Relaxed structures from a DFT study of Te on Si's site at the coherent twin boundary on (111) in SiC (F-43m)

They can include metastable forms and reference structures, such as a clean host or a free molecule. Learned potentials proposed many of the starting structures, and made any amorphous part.

A guest at one site (C168Si167Te), relaxed in r2SCAN:
336
Lattice="9.2414 -5.3355 0 0 10.671 0 0 0 35.2273" pbc="T T T"
C 4.623 -2.666 1.872
C 7.703 -2.666 1.872
C 0.002 0.002 1.873
C 3.083 0.002 1.873
C 6.163 0.002 1.873
C 1.542 2.669 1.873
C 4.623 2.669 1.873
C 7.703 2.669 1.872
C 0.002 5.337 1.872
C 3.082 5.337 1.873
C 6.163 5.337 1.872
C 1.542 8.005 1.872
Si 6.163 -3.555 2.494
Si 1.543 -0.887 2.496
Si 4.623 -0.887 2.496
Si 7.704 -0.887 2.496
Si 0.002 1.78 2.496
Si 3.083 1.78 2.496
Si 6.163 1.78 2.496
Si 1.543 4.448 2.496
Si 4.623 4.448 2.496
Si 7.703 4.448 2.496
Si 0.002 7.116 2.494
Si 3.083 7.116 2.496
C 6.166 -3.554 4.383
C 1.545 -0.886 4.386
C 4.625 -0.886 4.386
C 7.706 -0.886 4.385
C 0.004 1.782 4.386
C 3.085 1.782 4.387
C 6.166 1.782 4.386
C 1.544 4.45 4.386
C 4.625 4.45 4.386
C 7.706 4.449 4.385
C 0.004 7.117 4.383
C 3.085 7.118 4.385
Si 7.705 -4.443 5.007
Si 3.085 -1.776 5.009
Si 6.166 -1.777 5.007
Si 1.544 0.892 5.008
Si 4.626 0.892 5.007
Si 7.707 0.893 5.006
Si 0.004 3.56 5.009
Si 3.085 3.561 5.007
Si 6.166 3.561 5.008
Si 1.544 6.23 5.007
Si 4.626 6.229 5.006
Si 0.004 8.895 5.007
C 7.705 -4.442 6.897
C 3.087 -1.774 6.9
C 6.169 -1.777 6.896
C 1.545 0.892 6.901
C 4.629 0.892 6.9
C 7.711 0.894 6.896
C 0.006 3.561 6.9
C 3.087 3.564 6.9
C 6.169 3.562 6.899
C 1.545 6.232 6.896
C 4.629 6.232 6.896
C 0.005 8.894 6.897
Si 9.24 -5.336 7.52
Si 4.629 -2.662 7.53
Si 7.709 -2.665 7.53
Si 3.088 0.002 7.522
Si 6.177 0 7.518
Si 1.545 2.674 7.522
Si 4.631 2.674 7.52
Si 7.708 2.671 7.53
Si 0.009 5.341 7.53
Si 6.166 5.341 7.53
Si 3.088 5.351 7.518
Si 1.546 8.009 7.53
C 4.633 -2.657 9.425
C 7.714 -2.664 9.426
C 3.091 0.007 9.427
C 6.188 -0.002 9.411
C 1.551 2.675 9.427
C 4.634 2.676 9.423
C 7.71 2.671 9.425
C 0.015 5.342 9.425
C 6.167 5.342 9.425
C 9.236 5.333 9.414
C 3.092 5.361 9.411
C 1.549 8.014 9.426
Si 1.526 0.882 9.993
Si 4.655 0.884 9.989
Si 3.092 3.59 9.989
Si 7.702 -4.441 10.054
Si 3.091 -1.777 10.055
Si 6.176 -1.778 10.053
Si 7.719 0.894 10.053
Si 0.006 3.566 10.055
Si 6.177 3.567 10.054
Si 1.548 6.238 10.053
Si 4.634 6.239 10.053
Si 0.005 8.892 10.054
C 3.088 -1.77 11.943
C 6.184 -1.782 11.94
C 1.406 0.813 11.895
C 4.768 0.823 11.885
C 7.728 0.887 11.94
C 9.234 3.548 11.941
C 0.01 3.56 11.943
C 6.17 3.563 11.941
C 3.096 3.719 11.885
C 1.548 6.248 11.94
C 7.689 6.224 11.941
C 4.632 6.251 11.94
Si 6.167 -3.55 12.584
Si 9.178 -3.538 12.594
Si 4.648 -0.948 12.591
Si 7.709 -0.885 12.585
Te 3.088 1.783 12.588
Si 6.236 1.8 12.591
Si 1.503 4.5 12.591
Si 4.677 4.502 12.591
Si 7.709 4.451 12.584
Si 0.008 7.117 12.584
Si 3.088 7.119 12.585
Si 1.525 9.718 12.594
C 6.163 -3.554 14.464
C 9.24 -3.556 14.468
C 4.624 -0.887 14.466
C 7.703 -0.887 14.465
C 6.165 1.779 14.465
C 1.544 4.449 14.466
C 4.623 4.45 14.465
C 7.704 4.448 14.464
C 0.003 7.115 14.464
C 3.083 7.115 14.465
C 1.54 9.781 14.468
C 3.077 1.777 14.637
Si 7.692 -2.663 15.106
Si 3.079 -0.058 15.147
Si 6.167 -0.001 15.105
Si 9.235 0.006 15.105
Si 1.489 2.696 15.147
Si 4.67 2.697 15.144
Si 7.711 2.672 15.104
Si 3.082 5.341 15.105
Si 6.169 5.342 15.104
Si 9.238 5.334 15.106
Si 1.54 7.994 15.106
Si 4.623 7.995 15.105
C 7.696 -2.668 16.985
C 3.076 -0.011 17.006
C 6.157 -0.001 16.984
C 9.236 -0.002 16.985
C 1.528 2.67 17.006
C 4.622 2.669 17.004
C 7.698 2.667 16.984
C 3.077 5.333 16.984
C 6.158 5.334 16.984
C 9.238 5.334 16.984
C 1.537 7.999 16.985
C 4.616 8 16.985
Si 6.155 -1.781 17.616
Si 9.227 -1.775 17.628
Si 1.53 0.884 17.624
Si 4.621 0.883 17.624
Si 7.696 0.888 17.615
Si 3.075 3.561 17.624
Si 6.166 3.56 17.626
Si 9.238 3.555 17.616
Si 1.535 6.221 17.616
Si 4.617 6.221 17.615
Si 7.697 6.224 17.616
Si 3.076 8.879 17.628
C 6.153 -1.782 19.5
C 9.231 -1.78 19.506
C 1.533 0.885 19.504
C 4.614 0.885 19.503
C 7.694 0.886 19.499
C 3.073 3.554 19.503
C 6.156 3.555 19.505
C 9.235 3.553 19.499
C 1.533 6.22 19.5
C 4.614 6.22 19.499
C 7.694 6.222 19.499
C 3.073 8.885 19.506
Si 9.233 -3.56 20.13
Si 4.613 -0.894 20.13
Si 7.691 -0.892 20.13
Si 3.073 1.775 20.13
Si 6.155 1.775 20.129
Si 9.234 1.775 20.127
Si 1.532 4.443 20.13
Si 4.614 4.443 20.129
Si 7.696 4.444 20.129
Si 3.073 7.107 20.13
Si 6.154 7.11 20.127
Si 1.533 9.776 20.13
C 9.233 -3.561 22.015
C 4.613 -0.894 22.015
C 7.692 -0.893 22.015
C 3.073 1.774 22.015
C 6.153 1.774 22.015
C 9.234 1.774 22.013
C 1.532 4.442 22.015
C 4.613 4.442 22.015
C 7.694 4.443 22.015
C 3.073 7.108 22.015
C 6.153 7.11 22.013
C 1.532 9.777 22.015
Si 7.693 -2.672 22.639
Si 3.073 -0.004 22.64
Si 6.153 -0.004 22.641
Si 9.233 -0.004 22.64
Si 1.532 2.664 22.64
Si 4.613 2.664 22.64
Si 7.694 2.664 22.639
Si 3.073 5.331 22.641
Si 6.154 5.332 22.639
Si 9.234 5.332 22.641
Si 1.532 7.998 22.639
Si 4.613 7.998 22.64
C 7.694 -2.672 24.526
C 3.073 -0.004 24.527
C 6.153 -0.004 24.527
C 9.234 -0.004 24.527
C 1.533 2.664 24.527
C 4.613 2.664 24.527
C 7.694 2.664 24.526
C 3.073 5.331 24.527
C 6.154 5.332 24.526
C 9.234 5.332 24.527
C 1.533 7.999 24.526
C 4.613 7.999 24.527
Si 6.154 -1.782 25.156
Si 9.234 -1.782 25.156
Si 1.533 0.886 25.156
Si 4.613 0.886 25.156
Si 7.694 0.886 25.156
Si 3.073 3.553 25.156
Si 6.154 3.553 25.156
Si 9.234 3.553 25.156
Si 1.533 6.221 25.156
Si 4.614 6.221 25.156
Si 7.694 6.221 25.156
Si 3.073 8.889 25.156
C 6.155 -1.781 27.049
C 9.236 -1.781 27.049
C 1.534 0.886 27.05
C 4.615 0.886 27.05
C 7.695 0.886 27.049
C 3.075 3.554 27.05
C 6.155 3.554 27.049
C 9.236 3.554 27.049
C 1.534 6.222 27.049
C 4.615 6.222 27.049
C 7.695 6.222 27.049
C 3.075 8.89 27.049
Si 7.696 -2.671 27.672
Si 3.075 -0.003 27.672
Si 6.155 -0.003 27.672
Si 9.236 -0.003 27.672
Si 1.535 2.665 27.672
Si 4.615 2.665 27.672
Si 7.696 2.665 27.672
Si 3.075 5.333 27.672
Si 6.155 5.333 27.672
Si 9.236 5.333 27.672
Si 1.535 8 27.672
Si 4.615 8 27.672
C 7.697 -2.67 29.56
C 3.076 -0.002 29.56
C 6.157 -0.002 29.56
C 9.237 -0.002 29.56
C 1.536 2.666 29.56
C 4.617 2.666 29.56
C 7.697 2.666 29.56
C 3.076 5.334 29.56
C 6.157 5.334 29.56
C 9.237 5.334 29.56
C 1.536 8.001 29.56
C 4.617 8.001 29.56
Si 9.238 -3.559 30.185
Si 4.617 -0.891 30.185
Si 7.697 -0.891 30.185
Si 3.077 1.777 30.185
Si 6.157 1.777 30.185
Si 9.238 1.777 30.185
Si 1.536 4.445 30.185
Si 4.617 4.445 30.185
Si 7.697 4.445 30.185
Si 3.077 7.112 30.185
Si 6.157 7.112 30.185
Si 1.536 9.78 30.185
C 9.239 -3.558 32.073
C 4.619 -0.89 32.073
C 7.699 -0.89 32.073
C 3.078 1.778 32.074
C 6.159 1.778 32.073
C 9.239 1.778 32.073
C 1.538 4.446 32.073
C 4.619 4.446 32.073
C 7.699 4.445 32.073
C 3.078 7.113 32.073
C 6.159 7.113 32.073
C 1.538 9.781 32.073
Si 6.159 -1.779 32.698
Si 9.24 -1.779 32.698
Si 1.538 0.889 32.698
Si 4.619 0.889 32.698
Si 7.699 0.889 32.698
Si 3.079 3.556 32.698
Si 6.159 3.556 32.698
Si 9.24 3.556 32.698
Si 1.538 6.224 32.698
Si 4.619 6.224 32.698
Si 7.699 6.224 32.698
Si 3.079 8.892 32.698
C 7.701 -4.446 34.586
C 3.08 -1.778 34.586
C 6.161 -1.778 34.586
C 1.54 0.89 34.587
C 4.62 0.89 34.587
C 7.701 0.89 34.586
C 0 3.557 34.586
C 3.08 3.557 34.587
C 6.161 3.557 34.586
C 1.54 6.225 34.586
C 4.62 6.225 34.586
C 0 8.893 34.586
Si 4.621 -2.667 35.21
Si 7.701 -2.667 35.21
Si 0 0.001 35.211
Si 3.081 0.001 35.211
Si 6.161 0.001 35.211
Si 1.54 2.668 35.211
Si 4.621 2.668 35.211
Si 7.701 2.668 35.21
Si 0 5.336 35.21
Si 3.081 5.336 35.211
Si 6.161 5.336 35.21
Si 1.54 8.004 35.21

A guest at one site (C168Si167Te), relaxed in r2SCAN:
336
Lattice="9.2414 -5.3355 0 0 10.671 0 0 0 35.2273" pbc="T T T"
C 4.624 -2.668 1.875
C 7.704 -2.668 1.875
C 0.003 0 1.875
C 3.083 0 1.875
C 6.164 0 1.875
C 1.543 2.668 1.875
C 4.623 2.668 1.875
C 7.704 2.668 1.875
C 0.003 5.336 1.875
C 3.083 5.335 1.875
C 6.164 5.335 1.875
C 1.543 8.003 1.875
Si 6.164 -3.557 2.5
Si 1.543 -0.889 2.5
Si 4.624 -0.889 2.5
Si 7.704 -0.889 2.5
Si 0.003 1.779 2.5
Si 3.084 1.779 2.5
Si 6.164 1.779 2.5
Si 1.543 4.447 2.5
Si 4.624 4.446 2.5
Si 7.704 4.446 2.5
Si 0.003 7.114 2.5
Si 3.084 7.114 2.5
C 6.166 -3.556 4.388
C 1.545 -0.888 4.388
C 4.626 -0.888 4.388
C 7.706 -0.888 4.387
C 0.005 1.78 4.388
C 3.086 1.78 4.388
C 6.166 1.78 4.388
C 1.545 4.448 4.388
C 4.626 4.447 4.388
C 7.706 4.448 4.388
C 0.005 7.115 4.388
C 3.086 7.115 4.387
Si 7.706 -4.445 5.013
Si 3.086 -1.777 5.013
Si 6.167 -1.777 5.012
Si 1.546 0.891 5.012
Si 4.626 0.891 5.012
Si 7.706 0.891 5.012
Si 0.005 3.559 5.013
Si 3.086 3.559 5.012
Si 6.166 3.558 5.013
Si 1.546 6.226 5.012
Si 4.626 6.226 5.012
Si 0.005 8.894 5.013
C 7.708 -4.444 6.9
C 3.089 -1.776 6.9
C 6.169 -1.775 6.899
C 1.548 0.892 6.9
C 4.628 0.891 6.9
C 7.708 0.892 6.9
C 0.007 3.561 6.9
C 3.087 3.56 6.9
C 6.167 3.559 6.901
C 1.548 6.228 6.899
C 4.628 6.227 6.9
C 0.007 8.895 6.9
Si 4.631 -2.666 7.529
Si 7.709 -2.664 7.53
Si 0.008 0.003 7.529
Si 3.089 0.003 7.529
Si 6.169 0.003 7.532
Si 1.548 2.672 7.529
Si 4.627 2.67 7.53
Si 7.708 2.67 7.53
Si 0.008 5.341 7.529
Si 3.088 5.339 7.532
Si 6.168 5.338 7.53
Si 1.548 8.006 7.53
C 4.636 -2.667 9.421
C 7.712 -2.663 9.423
C 0.01 0.004 9.424
C 3.092 0.003 9.422
C 6.171 0.004 9.426
C 1.55 2.674 9.422
C 4.626 2.669 9.422
C 7.71 2.672 9.424
C 0.01 5.346 9.421
C 3.091 5.34 9.426
C 6.17 5.338 9.424
C 1.552 8.008 9.423
Si 7.71 -4.441 10.042
Si 3.098 -1.779 10.038
Si 1.553 0.895 10.039
Si 0.01 3.57 10.038
Si 6.164 3.557 10.041
Si 0.01 8.895 10.042
Si 6.172 -1.774 10.051
Si 4.631 0.892 10.051
Si 7.71 0.894 10.051
Si 3.089 3.562 10.051
Si 1.551 6.23 10.051
Si 4.631 6.228 10.051
C 7.711 -4.442 11.94
C 3.107 -1.783 11.924
C 6.175 -1.776 11.939
C 1.553 0.895 11.936
C 4.629 0.89 11.938
C 7.71 0.896 11.939
C 0.01 3.58 11.924
C 3.087 3.561 11.938
C 6.155 3.552 11.928
C 1.551 6.233 11.939
C 4.633 6.226 11.939
C 0.01 8.896 11.94
Si 1.573 -0.897 12.503
Si 0.011 1.809 12.503
Si 7.687 4.437 12.508
Si 6.166 -3.551 12.569
Si 4.638 -0.887 12.566
Si 7.708 -0.879 12.566
Si 3.096 1.786 12.567
Si 6.165 1.775 12.567
Si 4.622 4.449 12.567
Si 1.552 4.457 12.566
Si 0.009 7.113 12.569
Si 3.094 7.113 12.566
C 1.687 -0.959 14.4
C 0.014 1.938 14.4
C 7.567 4.367 14.411
C 6.17 -3.557 14.458
C 4.647 -0.895 14.455
C 7.708 -0.869 14.455
C 3.088 1.781 14.456
C 6.153 1.767 14.456
C 4.608 4.442 14.456
C 1.55 4.469 14.455
C 0.006 7.12 14.458
C 3.103 7.107 14.455
Si 4.627 -2.666 15.097
Si 7.662 -2.617 15.103
Te 0.006 0.002 15.097
Si 3.155 0.019 15.103
Si 6.168 0 15.095
Si 7.684 2.601 15.107
Si 1.595 2.72 15.103
Si 4.627 2.67 15.096
Si 0.006 5.338 15.097
Si 3.085 5.339 15.095
Si 6.096 5.352 15.107
Si 1.566 7.941 15.103
C 7.702 -2.669 16.981
C 3.082 -0.003 16.98
C 6.161 -0.003 16.979
C 1.54 2.668 16.98
C 4.621 2.666 16.979
C 7.698 2.663 16.983
C 0 5.333 16.979
C 3.08 5.335 16.979
C 6.157 5.333 16.983
C 1.541 8.002 16.981
C 4.62 8.002 16.979
C 9.235 5.33 17.15
Si 6.153 -1.776 17.617
Si 4.628 0.89 17.617
Si 7.699 0.876 17.618
Si -0.001 3.559 17.617
Si 3.086 3.56 17.617
Si 6.155 3.552 17.618
Si 1.54 6.214 17.617
Si 4.61 6.227 17.618
Si 3.084 8.888 17.617
Si 1.586 0.914 17.656
Si 9.238 3.496 17.659
Si 7.648 6.249 17.659
C 6.154 -1.783 19.5
C 9.236 -1.784 19.498
C 1.54 0.887 19.519
C 4.616 0.885 19.499
C 7.696 0.882 19.5
C 9.235 3.543 19.521
C 3.076 3.552 19.499
C 6.155 3.552 19.499
C 1.534 6.219 19.5
C 4.613 6.221 19.5
C 7.687 6.224 19.521
C 3.074 8.888 19.498
Si 9.234 -3.556 20.137
Si 4.614 -0.893 20.129
Si 7.694 -0.896 20.13
Si 3.083 1.778 20.139
Si 6.156 1.773 20.129
Si 9.235 1.762 20.141
Si 1.535 4.44 20.129
Si 4.615 4.442 20.129
Si 7.69 4.438 20.138
Si 3.073 7.109 20.13
Si 6.145 7.115 20.141
Si 1.539 9.773 20.137
C 9.233 -3.563 22.018
C 4.612 -0.895 22.014
C 7.693 -0.897 22.015
C 3.075 1.774 22.02
C 6.154 1.772 22.015
C 9.233 1.769 22.021
C 1.532 4.439 22.014
C 4.613 4.441 22.015
C 7.692 4.44 22.019
C 3.072 7.108 22.015
C 6.15 7.11 22.021
C 1.533 9.775 22.019
Si 7.692 -2.673 22.644
Si 3.074 -0.006 22.643
Si 6.153 -0.006 22.641
Si 9.233 -0.009 22.644
Si 1.533 2.662 22.643
Si 4.615 2.663 22.643
Si 7.693 2.66 22.644
Si 3.072 5.329 22.641
Si 6.152 5.33 22.644
Si 9.233 5.329 22.644
Si 1.532 7.996 22.644
Si 4.61 7.998 22.644
C 7.693 -2.674 24.529
C 3.073 -0.006 24.529
C 6.153 -0.006 24.528
C 9.234 -0.008 24.53
C 1.533 2.662 24.529
C 4.614 2.662 24.529
C 7.693 2.661 24.529
C 3.073 5.329 24.528
C 6.153 5.329 24.529
C 9.234 5.329 24.529
C 1.532 7.997 24.529
C 4.612 7.998 24.53
Si 6.153 -1.784 25.159
Si 9.234 -1.785 25.16
Si 1.533 0.883 25.159
Si 4.614 0.883 25.159
Si 7.694 0.883 25.159
Si 3.073 3.551 25.159
Si 6.154 3.551 25.16
Si 9.234 3.551 25.159
Si 1.533 6.218 25.159
Si 4.613 6.219 25.159
Si 7.693 6.219 25.159
Si 3.072 8.887 25.16
C 6.154 -1.784 27.052
C 9.235 -1.784 27.052
C 1.534 0.884 27.052
C 4.615 0.884 27.051
C 7.695 0.884 27.052
C 3.074 3.552 27.051
C 6.155 3.552 27.052
C 9.235 3.552 27.052
C 1.534 6.219 27.052
C 4.614 6.22 27.052
C 7.695 6.219 27.052
C 3.074 8.887 27.052
Si 7.695 -2.673 27.675
Si 3.075 -0.005 27.675
Si 6.155 -0.005 27.675
Si 9.235 -0.005 27.675
Si 1.534 2.663 27.675
Si 4.615 2.663 27.675
Si 7.695 2.663 27.675
Si 3.075 5.33 27.675
Si 6.155 5.331 27.675
Si 9.235 5.33 27.675
Si 1.534 7.998 27.675
Si 4.615 7.998 27.675
C 7.697 -2.672 29.563
C 3.077 -0.004 29.562
C 6.157 -0.004 29.562
C 9.237 -0.004 29.562
C 1.536 2.664 29.562
C 4.617 2.664 29.562
C 7.697 2.664 29.562
C 3.077 5.332 29.562
C 6.157 5.332 29.562
C 9.237 5.332 29.562
C 1.536 7.999 29.563
C 4.617 7.999 29.562
Si 9.238 -3.561 30.188
Si 4.617 -0.893 30.188
Si 7.698 -0.893 30.188
Si 3.077 1.775 30.188
Si 6.157 1.775 30.188
Si 9.238 1.775 30.188
Si 1.537 4.443 30.188
Si 4.617 4.443 30.188
Si 7.698 4.443 30.188
Si 3.077 7.11 30.188
Si 6.157 7.11 30.188
Si 1.537 9.778 30.188
C 9.24 -3.56 32.076
C 4.619 -0.892 32.076
C 7.699 -0.892 32.076
C 3.079 1.776 32.076
C 6.159 1.776 32.076
C 9.24 1.776 32.076
C 1.539 4.444 32.076
C 4.619 4.444 32.076
C 7.699 4.444 32.076
C 3.079 7.111 32.076
C 6.159 7.111 32.076
C 1.539 9.779 32.076
Si 6.16 -1.781 32.701
Si 9.24 -1.781 32.701
Si 1.539 0.887 32.701
Si 4.619 0.887 32.701
Si 7.7 0.887 32.701
Si 3.079 3.555 32.701
Si 6.16 3.555 32.701
Si 9.24 3.555 32.701
Si 1.539 6.222 32.701
Si 4.619 6.222 32.701
Si 7.7 6.222 32.701
Si 3.079 8.89 32.701
C 7.702 -4.448 34.589
C 3.081 -1.78 34.589
C 6.161 -1.78 34.589
C 1.541 0.888 34.589
C 4.621 0.888 34.589
C 7.702 0.888 34.589
C 0.001 3.556 34.589
C 3.081 3.556 34.589
C 6.161 3.556 34.589
C 1.541 6.223 34.589
C 4.621 6.223 34.589
C 0.001 8.891 34.589
Si 4.622 -2.669 35.214
Si 7.702 -2.669 35.214
Si 0.001 -0.001 35.214
Si 3.081 -0.001 35.214
Si 6.162 -0.001 35.214
Si 1.541 2.667 35.214
Si 4.622 2.667 35.214
Si 7.702 2.667 35.214
Si 0.001 5.334 35.214
Si 3.081 5.334 35.214
Si 6.162 5.334 35.214
Si 1.541 8.002 35.214
